Relaxed structures: Cmcm La3TaO7(100) on Pm-3m SrTiO3(100)

1 cell of La3TaO7(100) on 4 of SrTiO3(100), with [001] along [010]; the film is strained by +3.6% and +0.7% in the plane and −1.6% along its normal. The learned potential PET-MAD placed the film on the substrate, for up to three pairs of terminations. DFT then relaxed up to 6 Å on each side of the interface, with the rest of the substrate held and the rest of the film rigid, and the same atoms of each slab alone.

The interface (24 La, 116 O, 20 Sr, 8 Ta and 20 Ti atoms), relaxed in r2SCAN+rVV10:
188
Lattice="7.804 0 0 0 7.804 0 0 0 53.76" pbc="T T F"
O 1.948 1.948 6.925
O 5.85 1.948 6.925
O 1.948 5.85 6.925
O 5.85 5.85 6.925
Sr 0.004 0.002 7.133
Sr 3.906 0.002 7.133
Sr 0.004 3.904 7.133
Sr 3.906 3.904 7.133
Ti 1.952 1.952 8.825
Ti 5.854 1.952 8.825
Ti 1.952 5.854 8.825
Ti 5.854 5.854 8.825
O 3.901 1.949 8.871
O 7.803 1.949 8.871
O 1.95 3.9 8.87
O 5.852 3.9 8.87
O 3.901 5.851 8.871
O 7.803 5.851 8.871
O 1.95 7.802 8.87
O 5.852 7.802 8.87
O 1.95 1.949 10.836
O 5.852 1.949 10.836
O 1.95 5.851 10.836
O 5.852 5.851 10.836
Sr 0.002 0.001 10.879
Sr 3.904 0.001 10.879
Sr 0.002 3.903 10.879
Sr 3.904 3.903 10.879
O 1.951 0 12.771
O 5.853 0 12.771
O 0 1.951 12.771
Ti 1.951 1.951 12.771
O 3.902 1.951 12.771
Ti 5.853 1.951 12.771
O 1.951 3.902 12.771
O 5.853 3.902 12.771
O 0 5.853 12.771
Ti 1.951 5.853 12.771
O 3.902 5.853 12.771
Ti 5.853 5.853 12.771
Sr 0 0 14.722
Sr 3.902 0 14.722
O 1.951 1.951 14.722
O 5.853 1.951 14.722
Sr 0 3.902 14.722
Sr 3.902 3.902 14.722
O 1.951 5.853 14.722
O 5.853 5.853 14.722
O 1.951 0 16.673
O 5.853 0 16.673
O 0 1.951 16.673
Ti 1.951 1.951 16.673
O 3.902 1.951 16.673
Ti 5.853 1.951 16.673
O 1.951 3.902 16.673
O 5.853 3.902 16.673
O 0 5.853 16.673
Ti 1.951 5.853 16.673
O 3.902 5.853 16.673
Ti 5.853 5.853 16.673
Sr 0 0 18.624
Sr 3.902 0 18.624
O 1.951 1.951 18.624
O 5.853 1.951 18.624
Sr 0 3.902 18.624
Sr 3.902 3.902 18.624
O 1.951 5.853 18.624
O 5.853 5.853 18.624
O 5.904 0.005 20.503
O 2.002 3.897 20.502
O 1.901 0.002 20.634
O 3.889 1.9 20.572
Ti 5.859 1.942 20.556
Ti 1.956 1.962 20.556
O 7.791 2.002 20.571
O 5.803 3.899 20.634
O 0.012 5.803 20.574
Ti 1.948 5.842 20.593
O 3.914 5.903 20.573
Ti 5.85 5.866 20.593
O 5.8 1.821 22.515
O 1.896 2.081 22.515
Sr 0.013 3.933 22.455
O 1.997 5.718 22.526
O 5.895 5.986 22.526
Sr 3.915 7.776 22.454
Sr 3.89 3.925 22.556
Sr 7.79 7.784 22.557
O 5.962 3.908 24.192
O 2.06 7.797 24.191
O 3.839 1.94 24.429
Ti 1.905 1.952 24.406
Ti 5.807 1.955 24.406
O 7.741 1.961 24.433
Ti 5.831 5.798 24.544
Ti 1.93 5.913 24.543
O 5.751 0.032 24.614
O 1.849 3.867 24.614
O 3.967 5.824 24.557
O 0.066 5.88 24.552
La 3.844 0.219 26.184
La 7.746 3.684 26.184
O 1.727 1.52 26.416
O 5.624 2.384 26.415
O 6.059 5.447 26.406
O 2.155 6.26 26.406
La 3.973 4.892 27.605
La 0.072 6.813 27.608
O 5.759 0.045 27.674
O 1.854 3.858 27.673
O 3.656 1.451 28.343
O 7.558 2.45 28.341
Ta 5.698 1.843 28.406
Ta 1.796 2.061 28.406
O 1.195 0.366 29.191
O 5.098 3.539 29.188
O 7.507 5.736 29.563
O 3.605 5.971 29.562
O 5.892 1.115 30.13
O 1.993 2.79 30.129
La 3.627 0.225 30.725
La 7.532 3.679 30.725
La 3.656 4.229 31.192
La 7.554 7.48 31.189
O 7.552 1.781 32.258
O 3.651 2.121 32.257
O 1.461 4.434 32.321
O 5.853 4.425 32.324
O 1.941 7.283 32.327
O 5.357 7.283 32.327
La 1.699 1.949 33.699
La 5.6 1.95 33.698
O 3.655 5.389 33.696
Ta 1.706 5.855 33.696
Ta 5.608 5.853 33.698
O 7.554 6.31 33.701
O 7.551 1.782 35.138
O 3.651 2.123 35.138
O 1.462 4.431 35.073
O 5.847 4.422 35.068
O 1.945 7.282 35.069
O 5.358 7.284 35.068
La 3.655 4.228 36.204
La 7.556 7.48 36.206
La 3.656 0.327 36.687
La 7.554 3.578 36.683
O 1.461 0.532 37.816
O 5.853 0.523 37.819
O 1.941 3.381 37.821
O 5.357 3.381 37.822
O 7.552 5.683 37.753
O 3.651 6.023 37.752
O 3.655 1.487 39.191
Ta 1.706 1.953 39.191
Ta 5.608 1.951 39.193
O 7.554 2.408 39.196
La 1.699 5.851 39.194
La 5.6 5.852 39.193
O 1.462 0.529 40.568
O 5.847 0.52 40.563
O 1.945 3.38 40.564
O 5.358 3.382 40.562
O 7.551 5.684 40.633
O 3.651 6.025 40.632
La 3.655 0.326 41.699
La 7.556 3.579 41.701
La 3.647 4.146 42.162
La 7.556 7.559 42.166
O 1.41 4.612 43.153
O 5.326 7.151 43.198
O 7.6 1.819 43.31
O 3.689 2.089 43.308
O 5.853 4.313 43.307
O 1.949 7.418 43.33
O 3.624 5.37 44.57
Ta 5.614 5.837 44.57
Ta 1.71 5.87 44.57
O 7.526 6.34 44.592
La 1.799 1.666 44.88
La 5.702 2.223 44.86
O 5.726 4.349 45.96
O 1.826 7.322 45.992
O 1.508 4.664 46.075
O 5.398 6.978 46.126
O 7.517 1.405 46.207
O 3.62 2.476 46.207
La 3.641 4.481 46.871
La 7.535 7.212 46.89

The strained slab of Cmcm La3TaO7(100) alone (24 La, 56 O and 8 Ta atoms), relaxed in r2SCAN+rVV10:
88
Lattice="7.804 0 0 0 7.804 0 0 0 34.56" pbc="T T F"
La 3.421 0.649 6.862
La 7.323 3.252 6.857
O 5.647 1.126 7.375
O 1.746 2.772 7.372
O 7.669 5.293 7.394
O 3.765 6.409 7.393
O 1.546 0.2 8.138
O 5.446 3.7 8.126
La 1.855 5.646 8.763
La 5.756 6.056 8.766
O 7.508 2.392 9.15
O 3.606 1.516 9.156
Ta 1.602 1.898 9.184
Ta 5.503 2.009 9.183
O 5.878 0.358 10.192
O 1.978 3.551 10.188
O 7.635 5.721 10.355
O 3.734 5.991 10.356
O 1.431 0.881 10.79
O 5.338 3.039 10.781
La 3.683 0.255 11.557
La 7.588 3.649 11.554
La 3.662 4.231 12.003
La 7.561 7.481 11.999
O 7.558 1.782 13.068
O 3.657 2.123 13.068
O 1.467 4.435 13.131
O 5.859 4.427 13.135
O 1.947 7.285 13.137
O 5.363 7.284 13.138
La 1.705 1.95 14.51
La 5.606 1.951 14.509
O 3.661 5.39 14.507
Ta 1.712 5.856 14.507
Ta 5.614 5.854 14.509
O 7.56 6.312 14.511
O 7.557 1.783 15.948
O 3.658 2.124 15.948
O 1.468 4.433 15.884
O 5.853 4.423 15.879
O 1.951 7.284 15.879
O 5.364 7.286 15.878
La 3.661 4.229 17.015
La 7.562 7.482 17.017
La 3.662 0.329 17.498
La 7.561 3.579 17.494
O 1.467 0.533 18.626
O 5.859 0.525 18.63
O 1.947 3.383 18.632
O 5.363 3.382 18.633
O 7.558 5.684 18.563
O 3.657 6.025 18.563
O 3.661 1.488 20.002
Ta 1.712 1.954 20.002
Ta 5.614 1.952 20.004
O 7.56 2.41 20.006
La 1.705 5.852 20.005
La 5.606 5.853 20.003
O 1.468 0.531 21.378
O 5.853 0.521 21.374
O 1.951 3.382 21.374
O 5.364 3.384 21.373
O 7.557 5.685 21.443
O 3.658 6.026 21.443
La 3.661 0.327 22.51
La 7.562 3.58 22.512
La 3.653 4.148 22.972
La 7.563 7.561 22.976
O 1.416 4.614 23.964
O 5.332 7.152 24.009
O 7.606 1.821 24.121
O 3.695 2.091 24.118
O 5.859 4.315 24.118
O 1.956 7.42 24.14
O 3.631 5.372 25.38
Ta 5.62 5.839 25.381
Ta 1.716 5.872 25.381
O 7.532 6.342 25.402
La 1.805 1.667 25.691
La 5.708 2.225 25.67
O 5.732 4.351 26.77
O 1.833 7.323 26.803
O 1.514 4.666 26.886
O 5.404 6.98 26.937
O 7.523 1.407 27.018
O 3.626 2.478 27.017
La 3.647 4.483 27.682
La 7.541 7.214 27.701

The interface (24 La, 116 O, 20 Sr, 8 Ta and 20 Ti atoms), relaxed in r2SCAN+rVV10:
188
Lattice="7.804 0 0 0 7.804 0 0 0 53.76" pbc="T T F"
O 1.989 0.034 6.556
O 5.891 0.034 6.556
O 0.046 1.979 6.562
O 3.948 1.979 6.562
O 1.989 3.936 6.556
O 5.891 3.936 6.556
O 0.046 5.881 6.562
O 3.948 5.881 6.562
Ti 1.89 1.905 6.65
Ti 5.792 1.905 6.65
Ti 1.89 5.807 6.65
Ti 5.792 5.807 6.65
Sr 3.867 3.886 8.39
Sr 7.769 3.886 8.39
Sr 3.867 7.788 8.39
Sr 7.769 7.788 8.39
O 1.97 1.957 8.491
O 5.872 1.957 8.491
O 1.97 5.859 8.491
O 5.872 5.859 8.491
O 1.979 0.001 10.442
O 5.881 0.001 10.442
O 0.022 1.952 10.441
O 3.924 1.952 10.441
O 1.979 3.902 10.442
O 5.881 3.902 10.442
O 0.022 5.854 10.441
O 3.924 5.854 10.441
Ti 1.908 1.948 10.458
Ti 5.81 1.948 10.458
Ti 1.908 5.85 10.458
Ti 5.81 5.85 10.458
Sr 0 0 12.38
Sr 3.902 0 12.38
O 1.951 1.951 12.38
O 5.853 1.951 12.38
Sr 0 3.902 12.38
Sr 3.902 3.902 12.38
O 1.951 5.853 12.38
O 5.853 5.853 12.38
O 1.951 0 14.331
O 5.853 0 14.331
O 0 1.951 14.331
Ti 1.951 1.951 14.331
O 3.902 1.951 14.331
Ti 5.853 1.951 14.331
O 1.951 3.902 14.331
O 5.853 3.902 14.331
O 0 5.853 14.331
Ti 1.951 5.853 14.331
O 3.902 5.853 14.331
Ti 5.853 5.853 14.331
Sr 0 0 16.282
Sr 3.902 0 16.282
O 1.951 1.951 16.282
O 5.853 1.951 16.282
Sr 0 3.902 16.282
Sr 3.902 3.902 16.282
O 1.951 5.853 16.282
O 5.853 5.853 16.282
O 1.951 0 18.233
O 5.853 0 18.233
O 0 1.951 18.233
Ti 1.951 1.951 18.233
O 3.902 1.951 18.233
Ti 5.853 1.951 18.233
O 1.951 3.902 18.233
O 5.853 3.902 18.233
O 0 5.853 18.233
Ti 1.951 5.853 18.233
O 3.902 5.853 18.233
Ti 5.853 5.853 18.233
Sr 0.009 3.905 20.139
Sr 3.911 3.901 20.138
Sr 0.006 0 20.158
Sr 3.909 0.001 20.156
O 1.969 1.909 20.169
O 5.825 1.898 20.184
O 1.926 5.905 20.184
O 5.869 5.894 20.169
O 1.962 3.915 22.042
O 5.849 3.889 22.044
Ti 5.878 1.939 22.12
O 7.792 1.95 22.085
Ti 1.975 5.869 22.121
O 3.889 5.871 22.09
O 5.859 0.009 22.249
Ti 1.973 1.93 22.203
O 3.912 1.929 22.187
O 0.01 5.859 22.179
Ti 5.875 5.877 22.204
O 1.939 7.796 22.247
Sr 3.856 3.908 23.786
Sr 7.76 3.898 23.786
O 1.851 2.087 24.047
O 5.756 5.718 24.048
O 5.915 2.086 24.122
O 2.008 5.718 24.121
Sr 0.189 0.07 24.161
Sr 4.094 7.741 24.158
La 5.586 2.591 26.414
La 1.682 5.223 26.415
O 5.007 0.436 26.675
O 1.104 7.379 26.672
O 3.378 3.313 26.846
O 7.278 4.505 26.849
O 7.334 2.023 27.863
O 3.429 5.793 27.864
La 3.077 0.306 28.251
La 6.979 7.508 28.252
O 5.349 3.517 28.764
Ta 7.375 3.801 28.755
Ta 3.474 4.013 28.754
O 1.447 4.295 28.764
O 3.062 2.305 29.672
O 6.966 5.51 29.673
O 5.171 0.142 29.827
O 1.268 7.674 29.824
O 7.51 2.905 30.42
O 3.611 4.909 30.42
La 5.254 2.209 31.076
La 1.354 5.606 31.075
La 1.379 1.632 31.52
La 5.284 6.185 31.524
O 1.377 3.737 32.589
O 5.28 4.077 32.589
O 3.57 1.435 32.658
O 6.986 1.435 32.659
O 3.09 6.39 32.652
O 7.482 6.381 32.656
Ta 3.335 0.007 34.028
Ta 7.237 0.005 34.03
O 1.379 0.462 34.032
La 3.328 3.905 34.031
La 7.229 3.906 34.03
O 5.283 7.345 34.028
O 3.574 1.434 35.4
O 6.987 1.436 35.399
O 3.09 6.387 35.404
O 7.476 6.378 35.4
O 1.376 3.738 35.469
O 5.28 4.079 35.469
La 1.381 1.633 36.538
La 5.283 6.184 36.536
La 5.284 2.283 37.019
La 1.379 5.534 37.015
O 5.28 0.175 38.084
O 3.09 2.488 38.147
O 1.377 7.639 38.084
O 7.482 2.479 38.151
O 3.57 5.337 38.153
O 6.986 5.337 38.154
La 3.328 0.003 39.526
La 7.229 0.004 39.525
O 5.283 3.443 39.523
Ta 3.335 3.909 39.523
Ta 7.237 3.907 39.525
O 1.379 4.364 39.527
O 3.09 2.485 40.899
O 7.476 2.476 40.895
O 3.574 5.336 40.895
O 6.987 5.338 40.894
O 5.28 0.177 40.964
O 1.376 7.64 40.964
La 5.283 2.282 42.031
La 1.381 5.535 42.033
La 1.381 1.711 42.497
La 5.276 6.103 42.493
O 6.955 1.303 43.529
O 3.039 6.568 43.485
O 1.425 3.775 43.642
O 5.318 4.045 43.639
O 7.482 6.269 43.639
O 3.578 1.57 43.661
Ta 3.338 0.022 44.902
O 1.35 0.492 44.923
O 5.253 7.326 44.901
Ta 7.242 7.793 44.902
La 3.428 3.622 45.212
La 7.33 4.179 45.191
O 3.455 1.474 46.324
O 7.354 6.305 46.291
O 3.137 6.62 46.407
O 7.027 1.13 46.458
O 1.341 3.361 46.539
O 5.249 4.432 46.538
La 1.36 1.365 47.221
La 5.27 6.438 47.203
